Relaxed point defects in OsPSb (P21/c)

Each is one defect in a periodic cell, named by the atoms that it adds and removes. Nearby atoms may have rearranged, and its site needn't be the most stable one. Unless it was free, the lattice is the bulk crystal's, which may come from another functional.

Sb in place of one Os atom (Os23P24Sb25, charge +3), loosely relaxed in r2SCAN+rVV10:
72
Lattice="-9.6884 0 5.3633 0.3692 6.3025 -10.7443 0.3692 -6.3025 -10.7443" pbc="T T T"
Sb 0.568 0.788 -17.812
Os -3.232 0.09 -17.421
P -1.141 -0.902 -16.909
P -4.084 0.923 -15.32
Sb -1.108 2.331 -15.133
Os -8.344 -0.1 -14.807
Os -2.011 -0.089 -14.83
Sb -5.769 -0.778 -14.385
P -2.811 -2.237 -14.24
P -5.775 2.257 -12.62
Sb -2.813 0.8 -12.464
Os -3.642 -3.059 -12.114
Os -6.599 0.083 -12.084
Os -3.668 3.255 -12.115
Os -0.177 0.083 -11.926
Sb -1.118 -2.35 -11.703
Sb -7.459 -2.345 -11.702
Sb -1.14 3.963 -11.707
P -4.492 -0.905 -11.562
P -1.522 0.974 -10.159
P -1.128 -5.412 -9.949
P -7.459 0.895 -9.936
Sb -4.468 -3.978 -9.796
Sb -4.505 2.363 -9.798
Os -5.352 -0.086 -9.481
Os -8.28 -3.254 -9.394
Os -1.944 -3.238 -9.373
Os -8.282 3.063 -9.367
Os -1.979 3.106 -9.368
Sb -9.151 -0.814 -9.026
Sb -2.858 -0.824 -9.008
Sb -2.827 5.528 -9.012
P -6.146 -2.275 -8.931
P 0.159 -2.563 -8.802
P -6.166 4.068 -8.848
P 0.076 4.121 -8.831
P -9.121 -4.063 -7.266
P -2.804 -4.054 -7.239
P -9.113 2.256 -7.218
P -2.793 2.254 -7.246
Sb -6.127 -5.529 -7.091
Sb -6.085 0.845 -7.146
Os -6.991 -3.101 -6.801
Os -0.68 3.227 -6.763
Os -0.674 -3.06 -6.734
P -7.751 -0.94 -6.655
Os -3.602 0.085 -6.682
Os -7.012 3.228 -6.743
Sb -4.482 -2.342 -6.332
Sb -4.472 3.957 -6.331
P -1.513 -0.893 -6.174
P -7.839 5.405 -6.193
P -4.453 0.911 -4.577
Sb -7.743 -4.018 -4.469
Sb -1.498 2.354 -4.404
Sb -7.796 2.61 -4.372
Sb -8.773 -0.129 -4.256
Os -2.366 -0.082 -4.056
Os -5.294 -3.223 -4.007
Os -5.283 3.056 -4.002
P -3.167 -2.252 -3.491
Sb -6.071 -0.786 -3.547
P -6.118 2.235 -1.833
Sb -3.139 0.809 -1.713
Sb -9.401 0.828 -1.621
Os -0.616 0.083 -1.31
Os -6.884 0.098 -1.202
Sb -7.799 -2.328 -0.923
P -4.805 -0.897 -0.775
P -7.818 0.891 0.849
Os -5.704 -0.089 1.355
Sb -9.52 -0.81 1.73

Sb in place of one Os atom (Os23P24Sb25, charge -1), loosely relaxed in r2SCAN+rVV10:
72
Lattice="-9.6884 0 5.3633 0.3692 6.3025 -10.7443 0.3692 -6.3025 -10.7443" pbc="T T T"
Sb 0.548 0.788 -17.846
Os -3.258 0.09 -17.454
P -1.147 -0.907 -16.953
P -4.119 0.921 -15.326
Sb -1.118 2.323 -15.154
Os -2.051 -0.1 -14.918
Os -8.348 -0.084 -14.832
Sb -5.799 -0.787 -14.412
Sb 0.471 -0.807 -14.37
P -2.809 -2.247 -14.271
P -5.786 2.257 -12.637
Sb -2.755 0.792 -12.508
Os -3.63 -3.048 -12.139
Os -6.638 0.094 -12.14
Os -3.643 3.246 -12.13
Os -0.151 0.083 -11.858
Sb -7.486 -2.332 -11.717
Sb -1.127 -2.337 -11.673
Sb -1.133 3.957 -11.684
P -4.484 -0.882 -11.634
P -1.539 0.93 -10.106
P -7.517 0.887 -9.962
P -1.147 -5.414 -9.941
Sb -4.486 -3.972 -9.824
Sb -4.52 2.33 -9.835
Os -5.443 -0.107 -9.65
Os -8.305 -3.251 -9.394
Os -1.997 -3.252 -9.358
Os -8.296 3.054 -9.357
Os -2.005 3.069 -9.362
P -6.17 -2.258 -8.987
Sb -2.829 5.503 -9.013
P 0.125 -2.542 -8.858
Sb -2.975 -0.812 -8.938
P -6.161 4.053 -8.868
P 0.14 4.086 -8.877
P -9.127 -4.051 -7.26
P -2.822 -4.047 -7.234
Sb -5.976 0.827 -7.216
P -2.783 2.239 -7.202
P -9.086 2.254 -7.192
Sb -6.135 -5.508 -7.106
Os -6.979 -3.059 -6.841
Os -6.981 3.231 -6.766
Os -0.676 3.228 -6.785
Os -0.665 -3.078 -6.744
P -7.714 -0.892 -6.669
Os -3.516 0.099 -6.508
Sb -4.479 -2.317 -6.305
Sb -4.472 3.953 -6.325
P -1.452 -0.896 -6.161
P -7.825 5.4 -6.196
Sb -7.767 -4.005 -4.49
P -4.463 0.904 -4.518
Sb -1.491 2.344 -4.411
Sb -7.798 2.504 -4.408
Sb -8.78 -0.166 -4.19
Os -5.307 -3.224 -3.99
Os -2.336 -0.092 -3.991
Os -5.289 3.072 -3.988
P -3.164 -2.253 -3.484
Sb -6.119 -0.783 -3.538
P -6.129 2.253 -1.835
Sb -3.135 0.811 -1.706
Sb -9.401 0.808 -1.634
Os -0.614 0.084 -1.3
Os -6.868 0.107 -1.161
Sb -7.818 -2.326 -0.93
P -4.797 -0.903 -0.777
P -7.824 0.893 0.853
Os -5.696 -0.093 1.357
Sb -9.519 -0.812 1.738

Sb in place of one Os atom (Os23P24Sb25, charge -3), loosely relaxed in r2SCAN+rVV10:
72
Lattice="-9.6884 0 5.3633 0.3692 6.3025 -10.7443 0.3692 -6.3025 -10.7443" pbc="T T T"
Sb 0.561 0.804 -17.863
Os -3.28 0.114 -17.442
P -1.148 -0.891 -16.965
P -4.1 0.942 -15.27
Sb -1.091 2.321 -15.15
Os -2.039 -0.096 -14.929
Os -8.311 -0.062 -14.843
Sb -5.789 -0.776 -14.391
Sb 0.454 -0.809 -14.382
P -2.803 -2.242 -14.275
P -5.78 2.271 -12.572
Sb -2.728 0.806 -12.498
Os -3.629 -3.043 -12.151
Os -6.637 0.105 -12.107
Os -3.592 3.259 -12.05
Os -0.148 0.08 -11.843
Sb -7.483 -2.327 -11.735
Sb -1.13 -2.338 -11.676
Sb -1.109 3.963 -11.665
P -4.471 -0.871 -11.632
P -1.522 0.926 -10.076
P -1.121 -5.405 -9.93
P -7.505 0.881 -9.937
Sb -4.468 -3.972 -9.829
Sb -4.509 2.336 -9.809
Os -5.416 -0.104 -9.631
Os -8.353 -3.255 -9.474
Os -1.98 -3.252 -9.352
Os -8.276 3.049 -9.316
Os -1.992 3.068 -9.342
P -6.165 -2.267 -9.035
Sb -2.817 5.515 -8.989
P 0.172 -2.586 -8.874
Sb -2.96 -0.833 -8.919
P -6.147 4.058 -8.851
P 0.161 4.108 -8.875
P -9.169 -4.045 -7.291
P -2.862 -4.005 -7.212
Sb -5.997 0.826 -7.205
P -2.793 2.236 -7.197
P -9.085 2.252 -7.172
Sb -6.152 -5.478 -7.122
Os -7.089 -3.043 -7.033
Os -0.67 -3.073 -6.758
Os -6.977 3.235 -6.754
Os -0.68 3.244 -6.799
P -7.736 -0.907 -6.708
Os -3.548 0.092 -6.513
Sb -4.479 3.968 -6.312
Sb -4.619 -2.353 -6.232
P -1.473 -0.897 -6.174
P -7.815 5.412 -6.198
Sb -7.636 -3.952 -4.561
P -4.466 0.902 -4.507
Sb -1.506 2.342 -4.43
Sb -7.798 2.497 -4.401
Sb -8.763 -0.2 -4.181
Os -2.326 -0.089 -4.002
Os -5.292 3.07 -3.978
Os -5.188 -3.246 -3.796
P -3.109 -2.259 -3.456
Sb -6.096 -0.812 -3.509
P -6.13 2.248 -1.838
Sb -3.131 0.811 -1.709
Sb -9.404 0.809 -1.649
Os -0.617 0.09 -1.292
Os -6.866 0.1 -1.15
Sb -7.833 -2.324 -0.907
P -4.783 -0.902 -0.752
P -7.833 0.893 0.835
Os -5.68 -0.089 1.361
Sb -9.515 -0.812 1.746

Sb in place of one Os atom (Os23P24Sb25, charge +2, atomic moments summing to 0.7 μB), loosely relaxed in r2SCAN+rVV10:
72
Lattice="-9.6884 0 5.3633 0.3692 6.3025 -10.7443 0.3692 -6.3025 -10.7443" pbc="T T T"
Sb 0.564 0.784 -17.818
Os -3.236 0.09 -17.426
P -1.141 -0.906 -16.915
P -4.092 0.922 -15.318
Sb -1.108 2.33 -15.135
Os -8.34 -0.088 -14.81
Os -2.019 -0.092 -14.844
Sb -5.778 -0.778 -14.387
P -2.807 -2.239 -14.242
P -5.777 2.263 -12.619
Sb -2.807 0.804 -12.471
Os -3.64 -3.055 -12.111
Os -6.599 0.089 -12.08
Os -3.664 3.26 -12.119
Os -0.172 0.082 -11.908
Sb -1.118 -2.351 -11.693
Sb -7.467 -2.341 -11.705
Sb -1.137 3.965 -11.706
P -4.491 -0.899 -11.566
P -1.525 0.973 -10.16
P -1.127 -5.418 -9.947
P -7.459 0.894 -9.935
Sb -4.472 -3.977 -9.797
Sb -4.502 2.367 -9.802
Os -5.348 -0.084 -9.48
Os -8.281 -3.252 -9.393
Os -1.954 -3.254 -9.37
Os -8.279 3.062 -9.361
Os -1.977 3.101 -9.374
Sb -9.161 -0.811 -9.017
Sb -2.853 -0.835 -9.007
Sb -2.824 5.523 -9.01
P -6.148 -2.273 -8.933
P 0.109 4.109 -8.851
P 0.157 -2.56 -8.82
P -6.163 4.065 -8.847
P -9.122 -4.06 -7.267
P -2.805 -4.056 -7.235
P -9.105 2.259 -7.208
P -2.791 2.254 -7.248
Sb -6.131 -5.524 -7.09
Sb -6.082 0.851 -7.143
Os -6.991 -3.091 -6.805
Os -0.684 3.228 -6.773
Os -0.67 -3.072 -6.731
Os -3.597 0.085 -6.682
Os -7.008 3.233 -6.736
P -7.751 -0.934 -6.646
Sb -4.482 -2.344 -6.33
Sb -4.469 3.957 -6.329
P -1.499 -0.895 -6.182
P -7.839 5.405 -6.186
P -4.457 0.915 -4.576
Sb -7.75 -4.016 -4.468
Sb -1.495 2.356 -4.411
Sb -7.8 2.554 -4.371
Sb -8.783 -0.142 -4.229
Os -2.365 -0.081 -4.055
Os -5.296 -3.219 -4.006
Os -5.278 3.069 -4.002
P -3.167 -2.25 -3.494
Sb -6.089 -0.779 -3.547
P -6.12 2.242 -1.836
Sb -3.137 0.812 -1.718
Sb -9.407 0.818 -1.632
Os -0.616 0.084 -1.313
Os -6.877 0.106 -1.184
Sb -7.808 -2.321 -0.925
P -4.802 -0.892 -0.774
P -7.82 0.893 0.849
Os -5.701 -0.09 1.36
Sb -9.522 -0.809 1.728

Sb in place of one Os atom (Os23P24Sb25, charge -2, atomic moments summing to 0.8 μB), loosely relaxed in r2SCAN+rVV10:
72
Lattice="-9.6884 0 5.3633 0.3692 6.3025 -10.7443 0.3692 -6.3025 -10.7443" pbc="T T T"
Sb 0.561 0.8 -17.853
Os -3.279 0.113 -17.441
P -1.15 -0.893 -16.96
P -4.101 0.943 -15.273
Sb -1.1 2.322 -15.147
Os -2.04 -0.096 -14.926
Os -8.315 -0.064 -14.84
Sb -5.785 -0.775 -14.391
Sb 0.457 -0.812 -14.39
P -2.808 -2.237 -14.275
P -5.778 2.266 -12.574
Sb -2.737 0.806 -12.496
Os -3.628 -3.041 -12.15
Os -6.636 0.103 -12.108
Os -3.595 3.258 -12.05
Os -0.149 0.081 -11.858
Sb -7.48 -2.328 -11.73
Sb -1.125 -2.337 -11.676
Sb -1.112 3.963 -11.667
P -4.474 -0.873 -11.628
P -1.525 0.931 -10.093
P -1.124 -5.404 -9.931
P -7.506 0.879 -9.941
Sb -4.466 -3.971 -9.828
Sb -4.51 2.336 -9.806
Os -5.414 -0.104 -9.626
Os -8.35 -3.259 -9.468
Os -1.97 -3.243 -9.347
Os -8.285 3.05 -9.332
Os -1.99 3.069 -9.343
P -6.166 -2.269 -9.034
Sb -2.819 5.514 -8.99
P 0.179 -2.604 -8.85
Sb -2.954 -0.828 -8.923
P -6.151 4.059 -8.851
P 0.136 4.115 -8.866
P -9.167 -4.049 -7.289
P -2.859 -4.008 -7.211
Sb -6.001 0.822 -7.203
P -2.792 2.234 -7.202
P -9.092 2.251 -7.183
Sb -6.151 -5.482 -7.124
Os -7.082 -3.051 -7.026
Os -6.983 3.226 -6.753
Os -0.678 3.24 -6.794
Os -0.67 -3.067 -6.745
P -7.738 -0.911 -6.722
Os -3.55 0.09 -6.516
Sb -4.479 3.965 -6.315
Sb -4.613 -2.351 -6.236
P -1.481 -0.898 -6.168
P -7.817 5.412 -6.2
Sb -7.629 -3.96 -4.56
P -4.458 0.903 -4.513
Sb -1.508 2.345 -4.425
Sb -7.796 2.533 -4.393
Sb -8.753 -0.188 -4.2
Os -2.326 -0.088 -4.001
Os -5.291 3.062 -3.981
Os -5.195 -3.238 -3.796
P -3.111 -2.257 -3.451
Sb -6.076 -0.807 -3.507
P -6.128 2.247 -1.837
Sb -3.13 0.812 -1.705
Sb -9.4 0.814 -1.642
Os -0.618 0.087 -1.292
Os -6.87 0.097 -1.165
Sb -7.817 -2.325 -0.907
P -4.781 -0.904 -0.748
P -7.831 0.893 0.836
Os -5.684 -0.089 1.356
Sb -9.516 -0.811 1.747

Sb in place of one P atom (Os24P23Sb25, charge -2), loosely relaxed in r2SCAN+rVV10:
72
Lattice="-9.6884 0 5.3633 0.3692 6.3025 -10.7443 0.3692 -6.3025 -10.7443" pbc="T T T"
Sb 0.591 0.738 -17.844
Os -3.222 0.083 -17.412
P -1.126 -0.93 -16.915
P -4.106 0.921 -15.3
Sb -1.109 2.356 -15.182
Os -8.31 -0.096 -14.811
Os -2.006 -0.077 -14.809
Sb -5.786 -0.807 -14.39
P -2.817 -2.251 -14.235
P -5.761 2.256 -12.609
Sb -2.795 0.806 -12.479
Os -0.298 0.087 -12.154
Os -3.645 -3.058 -12.086
Os -6.571 0.074 -12.068
Os -3.645 3.228 -12.098
Sb -7.447 -2.353 -11.695
Sb -1.132 -2.342 -11.716
Sb -1.123 3.947 -11.703
P -4.474 -0.897 -11.556
P -7.449 0.904 -9.952
P -1.164 0.891 -9.973
P -1.101 -5.407 -9.928
Sb -4.45 -3.959 -9.754
Sb -4.464 2.352 -9.776
Os -8.279 -3.239 -9.374
Os -1.933 -3.244 -9.381
Os -5.35 -0.081 -9.44
Os -8.269 3.068 -9.384
Os -1.935 3.067 -9.37
Sb -9.153 -0.801 -9.059
Sb -2.842 -0.803 -9.029
Sb -2.785 5.499 -8.995
P -6.162 -2.257 -8.878
P 0.185 -2.254 -8.939
P 0.187 4.037 -8.881
P -6.146 4.058 -8.841
P -9.135 2.244 -7.288
P -2.761 -4.053 -7.238
P -9.121 -4.048 -7.25
P -2.788 2.26 -7.236
Sb -6.125 -5.498 -7.064
Sb -6.176 0.801 -7.117
Os -0.58 -3.171 -6.792
Os -7.006 -3.07 -6.768
Os -7.011 3.233 -6.752
Os -0.648 3.227 -6.758
Os -3.709 0.128 -6.691
Sb -4.5 -2.326 -6.31
P -7.843 -0.905 -6.262
Sb -4.485 3.957 -6.302
Sb -1.359 -0.835 -6.236
P -7.817 5.398 -6.174
P -4.524 0.867 -4.517
Sb -7.829 2.313 -4.458
Sb -7.814 -3.957 -4.433
Sb -1.489 2.35 -4.418
Os -8.794 -0.115 -4.299
Os -5.309 -3.214 -3.981
Os -2.408 -0.038 -3.961
Os -5.312 3.056 -3.974
Sb -6.299 -0.768 -3.556
P -3.205 -2.226 -3.483
Sb -9.199 0.89 -1.895
P -6.104 2.237 -1.81
Sb -3.142 0.811 -1.661
Os -0.604 0.079 -1.299
Os -6.805 0.116 -1.099
Sb -7.784 -2.323 -0.947
P -4.773 -0.911 -0.739
P -7.799 0.89 0.87
Os -5.659 -0.092 1.417
Sb -9.505 -0.797 1.755

Sb in place of one P atom (Os24P23Sb25, charge -4), loosely relaxed in r2SCAN+rVV10:
72
Lattice="-9.6884 0 5.3633 0.3692 6.3025 -10.7443 0.3692 -6.3025 -10.7443" pbc="T T T"
Sb 0.588 0.733 -17.865
Os -3.253 0.071 -17.393
P -1.145 -0.935 -16.924
P -4.109 0.911 -15.286
Sb -1.125 2.357 -15.202
Os -8.291 -0.115 -14.829
Os -1.991 -0.075 -14.811
Sb -5.769 -0.837 -14.366
P -2.766 -2.249 -14.202
P -5.769 2.253 -12.611
Sb -2.796 0.801 -12.479
Os -0.307 0.08 -12.151
Os -6.58 0.074 -12.057
Os -3.649 3.227 -12.11
Os -3.604 -3.054 -12.02
Sb -7.451 -2.353 -11.686
Sb -1.119 -2.343 -11.699
Sb -1.137 3.946 -11.703
P -4.467 -0.902 -11.537
P -7.461 0.908 -9.971
P -1.143 0.895 -9.961
P -1.098 -5.414 -9.915
Sb -4.456 2.348 -9.781
Sb -4.442 -3.964 -9.739
Os -8.318 3.061 -9.454
Os -8.271 -3.244 -9.36
Os -1.928 -3.247 -9.357
Os -5.345 -0.079 -9.448
Os -1.93 3.066 -9.363
Sb -9.149 -0.803 -9.058
Sb -2.842 -0.795 -9.01
Sb -2.789 5.486 -8.971
P -6.149 -2.257 -8.872
P 0.198 -2.244 -8.941
P 0.227 4.001 -8.91
P -6.144 4.051 -8.895
P -9.194 2.244 -7.325
P -2.776 -4.064 -7.236
P -9.12 -4.049 -7.243
P -2.827 2.302 -7.204
Sb -6.133 -5.508 -7.076
Sb -6.196 0.834 -7.142
Os -7.127 3.249 -6.959
Os -0.588 -3.168 -6.817
Os -6.999 -3.071 -6.767
Os -0.649 3.232 -6.759
Os -3.73 0.151 -6.67
Sb -4.503 -2.313 -6.301
P -7.836 -0.898 -6.276
Sb -1.363 -0.819 -6.252
Sb -4.623 3.926 -6.23
P -7.833 5.372 -6.229
P -4.509 0.893 -4.463
Sb -7.686 2.351 -4.532
Sb -7.807 -3.968 -4.438
Sb -1.475 2.353 -4.41
Os -8.765 -0.099 -4.312
Os -5.312 -3.216 -3.978
Os -2.398 -0.039 -3.959
Os -5.202 3.044 -3.765
P -3.203 -2.226 -3.487
Sb -6.288 -0.759 -3.549
Sb -9.188 0.911 -1.925
P -6.101 2.243 -1.761
Sb -3.135 0.817 -1.651
Os -0.618 0.08 -1.3
Os -6.819 0.112 -1.092
Sb -7.792 -2.322 -0.965
P -4.776 -0.906 -0.752
P -7.8 0.881 0.878
Os -5.643 -0.097 1.402
Sb -9.519 -0.806 1.746

Sb in place of one P atom (Os24P23Sb25, charge -1, atomic moments summing to 0.8 μB), loosely relaxed in r2SCAN+rVV10:
72
Lattice="-9.6884 0 5.3633 0.3692 6.3025 -10.7443 0.3692 -6.3025 -10.7443" pbc="T T T"
Sb 0.588 0.725 -17.839
Os -3.231 0.086 -17.42
P -1.138 -0.921 -16.909
P -4.098 0.915 -15.304
Sb -1.105 2.347 -15.164
Os -8.31 -0.094 -14.812
Os -2.001 -0.078 -14.801
Sb -5.781 -0.799 -14.394
P -2.813 -2.244 -14.23
P -5.757 2.247 -12.62
Sb -2.783 0.799 -12.468
Os -3.653 -3.061 -12.091
Os -6.568 0.072 -12.068
Os -0.268 0.082 -12.089
Os -3.649 3.222 -12.104
Sb -7.453 -2.348 -11.7
Sb -1.128 -2.346 -11.703
Sb -1.127 3.951 -11.702
P -4.472 -0.898 -11.552
P -1.103 -5.408 -9.931
P -7.447 0.899 -9.947
P -1.131 0.895 -9.947
Sb -4.457 -3.954 -9.763
Sb -4.46 2.348 -9.778
Os -8.275 -3.231 -9.378
Os -1.927 -3.245 -9.374
Os -5.346 -0.08 -9.434
Os -8.264 3.064 -9.384
Os -1.93 3.073 -9.367
Sb -9.152 -0.797 -9.035
Sb -2.831 -0.801 -9.026
Sb -2.798 5.504 -9.003
P -6.161 -2.251 -8.874
P 0.192 -2.271 -8.898
P 0.184 4.048 -8.875
P -6.153 4.053 -8.859
P -9.123 -4.052 -7.254
P -9.128 2.248 -7.267
P -2.765 -4.061 -7.242
P -2.801 2.264 -7.244
Sb -6.129 -5.5 -7.087
Sb -6.18 0.801 -7.113
Os -0.592 -3.193 -6.779
Os -7.013 -3.076 -6.764
Os -3.711 0.132 -6.696
Os -7.015 3.237 -6.749
Os -0.67 3.241 -6.748
Sb -4.498 -2.333 -6.328
Sb -4.485 3.962 -6.32
P -7.838 -0.913 -6.22
Sb -1.392 -0.872 -6.215
P -7.819 5.403 -6.178
P -4.493 0.898 -4.541
Sb -7.808 -3.959 -4.429
Sb -7.814 2.338 -4.44
Sb -1.493 2.359 -4.404
Os -8.722 -0.099 -4.173
Os -5.288 -3.219 -3.993
Os -2.405 -0.036 -3.956
Os -5.295 3.071 -3.989
Sb -6.192 -0.785 -3.617
P -3.188 -2.232 -3.478
P -6.114 2.25 -1.851
Sb -9.3 0.922 -1.833
Sb -3.152 0.809 -1.662
Os -0.607 0.08 -1.306
Os -6.871 0.094 -1.225
Sb -7.797 -2.351 -0.962
P -4.805 -0.916 -0.764
P -7.805 0.898 0.832
Os -5.692 -0.087 1.353
Sb -9.501 -0.798 1.751

P in place of one Os atom (Os23P25Sb24, charge +1), loosely relaxed in r2SCAN+rVV10:
72
Lattice="-9.6884 0 5.3633 0.3692 6.3025 -10.7443 0.3692 -6.3025 -10.7443" pbc="T T T"
Sb 0.57 0.799 -17.826
Os -3.221 0.086 -17.427
P -1.119 -0.91 -16.911
P -4.09 0.922 -15.308
Sb -1.113 2.345 -15.152
Os -8.344 -0.072 -14.81
Os -2.002 -0.093 -14.83
Sb -5.79 -0.781 -14.391
P -2.802 -2.243 -14.249
P -5.77 2.256 -12.621
Sb -2.757 0.795 -12.449
Os -3.634 -3.055 -12.119
Os -6.591 0.086 -12.067
Os -3.652 3.247 -12.127
Os -0.092 0.045 -11.808
Sb -1.103 -2.374 -11.694
Sb -7.47 -2.342 -11.708
Sb -1.13 3.959 -11.708
P -4.482 -0.895 -11.564
P -1.129 -5.416 -9.95
P -1.441 0.946 -10.038
P -7.466 0.887 -9.921
Sb -4.484 -3.973 -9.809
Sb -4.493 2.363 -9.806
Os -5.348 -0.083 -9.461
Os -1.969 -3.261 -9.373
Os -8.275 -3.242 -9.379
Os -8.281 3.063 -9.361
Os -1.975 3.099 -9.377
Sb -2.869 -0.85 -9.001
Sb -2.822 5.519 -9.018
P 0.112 -2.394 -8.88
P -6.151 -2.265 -8.91
Sb -9.164 -0.809 -8.948
P -6.161 4.063 -8.858
P 0.158 4.082 -8.889
P -9.096 -4.07 -7.266
P -2.789 -4.06 -7.238
P -9.079 2.259 -7.192
P -2.787 2.256 -7.248
Sb -6.119 -5.529 -7.096
Sb -6.074 0.853 -7.132
Os -6.964 -3.096 -6.783
Os -0.655 -3.055 -6.756
Os -0.674 3.219 -6.785
Os -3.593 0.089 -6.691
Os -6.996 3.244 -6.735
Sb -4.462 -2.35 -6.324
P -7.644 -0.938 -6.346
Sb -4.463 3.96 -6.33
P -1.477 -0.871 -6.203
P -7.833 5.408 -6.175
P -4.481 0.901 -4.577
Sb -7.8 -3.961 -4.445
Sb -1.488 2.35 -4.429
Sb -7.819 2.419 -4.397
P -9.042 -0.096 -4.232
Os -2.376 -0.078 -4.061
Os -5.317 -3.221 -4.01
Os -5.28 3.082 -4.009
Sb -6.278 -0.769 -3.674
P -3.192 -2.239 -3.506
P -6.122 2.247 -1.859
Sb -9.384 0.795 -1.746
Sb -3.146 0.803 -1.731
Os -0.61 0.081 -1.327
Os -6.887 0.105 -1.226
Sb -7.814 -2.328 -0.945
P -4.82 -0.895 -0.813
P -7.815 0.895 0.813
Os -5.702 -0.093 1.342
Sb -9.523 -0.802 1.708

P in place of one Os atom (Os23P25Sb24, charge +3), loosely relaxed in r2SCAN+rVV10:
72
Lattice="-9.6884 0 5.3633 0.3692 6.3025 -10.7443 0.3692 -6.3025 -10.7443" pbc="T T T"
Sb 0.577 0.795 -17.816
Os -3.215 0.085 -17.413
P -1.125 -0.902 -16.897
P -4.075 0.918 -15.31
Sb -1.11 2.342 -15.14
Os -8.34 -0.104 -14.807
Os -1.99 -0.091 -14.794
Sb -5.771 -0.787 -14.384
P -2.81 -2.245 -14.239
P -5.767 2.247 -12.624
Sb -2.782 0.799 -12.443
Os -3.641 -3.063 -12.114
Os -6.588 0.082 -12.076
Os -3.663 3.246 -12.12
Os -0.148 0.06 -11.892
Sb -1.107 -2.372 -11.708
Sb -7.453 -2.348 -11.704
Sb -1.142 3.961 -11.71
P -4.482 -0.904 -11.555
P -1.122 -5.407 -9.955
P -1.418 0.96 -10.013
P -7.457 0.894 -9.929
Sb -4.47 -3.975 -9.798
Sb -4.499 2.363 -9.797
Os -5.348 -0.085 -9.463
Os -8.273 -3.247 -9.39
Os -1.938 -3.23 -9.374
Os -8.28 3.065 -9.371
Os -1.982 3.117 -9.367
Sb -9.138 -0.814 -8.984
Sb -2.865 -0.833 -9.002
Sb -2.828 5.534 -9.019
P -6.147 -2.267 -8.909
P -6.167 4.066 -8.854
P 0.146 -2.443 -8.83
P 0.092 4.108 -8.844
P -9.102 -4.072 -7.267
P -2.786 -4.056 -7.241
P -9.108 2.254 -7.222
P -2.793 2.255 -7.245
Sb -6.119 -5.534 -7.096
Sb -6.089 0.836 -7.135
Os -6.976 -3.108 -6.781
Os -0.66 -3.043 -6.751
Os -0.674 3.218 -6.773
Os -3.602 0.085 -6.688
Os -7.011 3.222 -6.737
P -7.675 -0.945 -6.391
Sb -4.468 -2.349 -6.33
Sb -4.469 3.955 -6.325
P -1.506 -0.879 -6.186
P -7.834 5.4 -6.191
P -4.476 0.885 -4.576
Sb -7.77 -3.986 -4.451
P -8.998 -0.012 -4.377
Sb -1.492 2.349 -4.414
Sb -7.813 2.525 -4.377
Os -2.371 -0.082 -4.064
Os -5.302 -3.228 -4.016
Os -5.292 3.049 -4.003
Sb -6.234 -0.786 -3.664
P -3.189 -2.241 -3.497
P -6.117 2.231 -1.848
Sb -9.382 0.821 -1.702
Sb -3.147 0.799 -1.725
Os -6.899 0.092 -1.254
Os -0.609 0.08 -1.321
Sb -7.793 -2.337 -0.938
P -4.826 -0.9 -0.813
P -7.815 0.892 0.816
Os -5.71 -0.091 1.337
Sb -9.518 -0.803 1.713

P in place of one Os atom (Os23P25Sb24, charge -1), loosely relaxed in r2SCAN+rVV10:
72
Lattice="-9.6884 0 5.3633 0.3692 6.3025 -10.7443 0.3692 -6.3025 -10.7443" pbc="T T T"
Sb 0.564 0.787 -17.835
Os -3.253 0.09 -17.471
P -1.126 -0.91 -16.948
P -4.127 0.922 -15.325
Sb -1.129 2.329 -15.163
Os -2.053 -0.101 -14.94
Os -8.353 -0.06 -14.824
Sb -5.807 -0.786 -14.409
P -2.803 -2.242 -14.284
Sb 0.442 -0.791 -14.286
P -5.77 2.255 -12.632
Sb -2.685 0.782 -12.502
Os -3.614 -3.042 -12.135
Os -6.605 0.091 -12.102
Os -3.632 3.241 -12.142
Sb -1.102 -2.365 -11.68
Sb -7.473 -2.332 -11.709
Os -0.057 0.037 -11.711
Sb -1.12 3.951 -11.686
P -4.458 -0.869 -11.615
P -1.148 -5.421 -9.951
P -1.444 0.921 -10.011
P -7.509 0.869 -9.929
Sb -4.495 -3.975 -9.835
Sb -4.501 2.339 -9.836
Os -5.399 -0.096 -9.574
Os -1.998 -3.264 -9.356
Os -8.307 -3.239 -9.378
Os -8.3 3.044 -9.355
Os -1.985 3.062 -9.365
P -6.171 -2.259 -8.957
Sb -2.926 -0.833 -8.96
Sb -2.83 5.499 -9.027
P 0.08 -2.436 -8.874
P -6.167 4.049 -8.864
P 0.188 4.069 -8.902
P -9.1 -4.065 -7.259
P -2.81 -4.061 -7.243
Sb -6.01 0.845 -7.179
P -9.065 2.247 -7.158
P -2.774 2.249 -7.213
Sb -6.13 -5.521 -7.113
Os -6.954 -3.073 -6.811
Os -0.65 -3.076 -6.757
Os -0.652 3.218 -6.799
Os -6.977 3.242 -6.736
Os -3.549 0.1 -6.576
P -7.61 -0.904 -6.432
Sb -4.461 -2.332 -6.311
Sb -4.464 3.961 -6.33
P -1.449 -0.879 -6.196
P -7.825 5.403 -6.184
Sb -7.801 -3.961 -4.473
P -4.468 0.922 -4.546
Sb -1.482 2.342 -4.436
Sb -7.8 2.368 -4.393
P -9 -0.311 -4.172
Os -5.336 -3.212 -4.009
Os -2.356 -0.083 -4.025
Os -5.279 3.091 -4.004
Sb -6.312 -0.746 -3.676
P -3.19 -2.239 -3.503
P -6.12 2.262 -1.855
Sb -9.374 0.787 -1.787
Sb -3.14 0.807 -1.725
Os -0.606 0.078 -1.317
Os -6.885 0.104 -1.216
Sb -7.814 -2.329 -0.936
P -4.815 -0.902 -0.815
P -7.83 0.893 0.815
Os -5.705 -0.101 1.334
Sb -9.526 -0.811 1.715
